Relaxed point defects in NiCr3Ru4B8O24 (P-1)

Each is one defect in a periodic cell, named by the atoms that it adds and removes. Nearby atoms may have rearranged, and its site needn't be the most stable one. Unless it was free, the lattice is the bulk crystal's, which may come from another functional.

One O vacancy (B16Cr6Ni2O47Ru8, net moment 6 μB), relaxed in r2SCAN:
79
Lattice="-4.2178 2.4925 -7.0038 5.9485 -7.0743 -0.0015 -8.4355 -7.0759 0.0018" pbc="T T T"
Ni -12.633 -4.576 -6.998
Cr -4.85 -1.031 -7.001
O -7.894 -8.715 -6.309
O -6.411 -6.263 -6.313
O -10.818 -5.168 -6.284
O -9.343 -2.695 -6.32
O -2.122 -2.693 -6.32
O -6.669 -1.614 -6.314
O -5.146 0.794 -6.307
B -7.872 -9.616 -5.269
B -4.31 -9.641 -5.31
O -5.209 -8.598 -5.32
O -2.821 -7.155 -5.314
B -10.849 -6.079 -5.283
B -7.287 -6.08 -5.292
B -0.062 -6.09 -5.29
O -8.177 -5.03 -5.293
O -0.973 -5.044 -5.3
O -5.784 -3.566 -5.27
O 1.426 -3.591 -5.251
B -6.654 -2.516 -5.278
B -3.045 -2.532 -5.308
O -3.928 -1.487 -5.297
O -1.561 -0.091 -5.284
B -3.912 -6.773 -4.705
O -4.651 -5.811 -4.269
O -3.069 -3.467 -4.293
O -4.302 -10.504 -4.235
O -1.583 -9.429 -4.214
O -7.278 -6.957 -4.214
O -0.069 -6.944 -4.194
O 2.661 -5.926 -4.216
O -0.331 -2.376 -4.216
Ru -2.498 -11.108 -3.51
Ru -9.061 -7.591 -3.498
Ru -5.488 -7.582 -3.506
Ru -1.857 -7.572 -3.471
Ru 1.725 -7.57 -3.49
Ru 2.336 -4.053 -3.505
Ru -4.876 -3.974 -3.496
Ru -1.259 -4.044 -3.508
O -6.373 -9.261 -2.78
O -3.671 -8.216 -2.756
O -9.361 -5.711 -2.796
O -2.211 -5.688 -2.784
O 0.538 -4.681 -2.764
O -6.651 -4.614 -2.784
O -5.164 -2.126 -2.765
O -2.438 -1.149 -2.785
O 0.281 -0.988 -1.754
B -4.289 -12.615 -1.746
O -5.151 -11.547 -1.724
O -2.779 -10.134 -1.711
B -3.679 -9.098 -1.703
B -0.091 -9.041 -1.704
O -0.981 -8.009 -1.717
O -5.774 -6.575 -1.732
O 1.431 -6.611 -1.66
B 0.534 -5.555 -1.681
B -6.66 -5.52 -1.721
B -3.101 -5.522 -1.737
O -3.934 -4.419 -1.737
O -1.548 -3.067 -1.709
B -2.432 -2.018 -1.712
B 1.165 -2.022 -1.731
O -1.575 -12.41 -0.699
O -4.587 -8.938 -0.69
O 2.617 -8.908 -0.683
O 4.142 -6.463 -0.74
O -3.168 -6.434 -0.741
O -0.34 -5.389 -0.654
O 1.174 -2.93 -0.698
O -0.061 -9.912 -0.644
Cr -5.465 -10.589 0
Cr -1.895 -10.596 -0.011
Cr 1.713 -10.601 -0.027
Cr -4.879 -7.063 -0.007
Ni -1.434 -7.029 -0.038
Cr 2.504 -7.002 -0.026
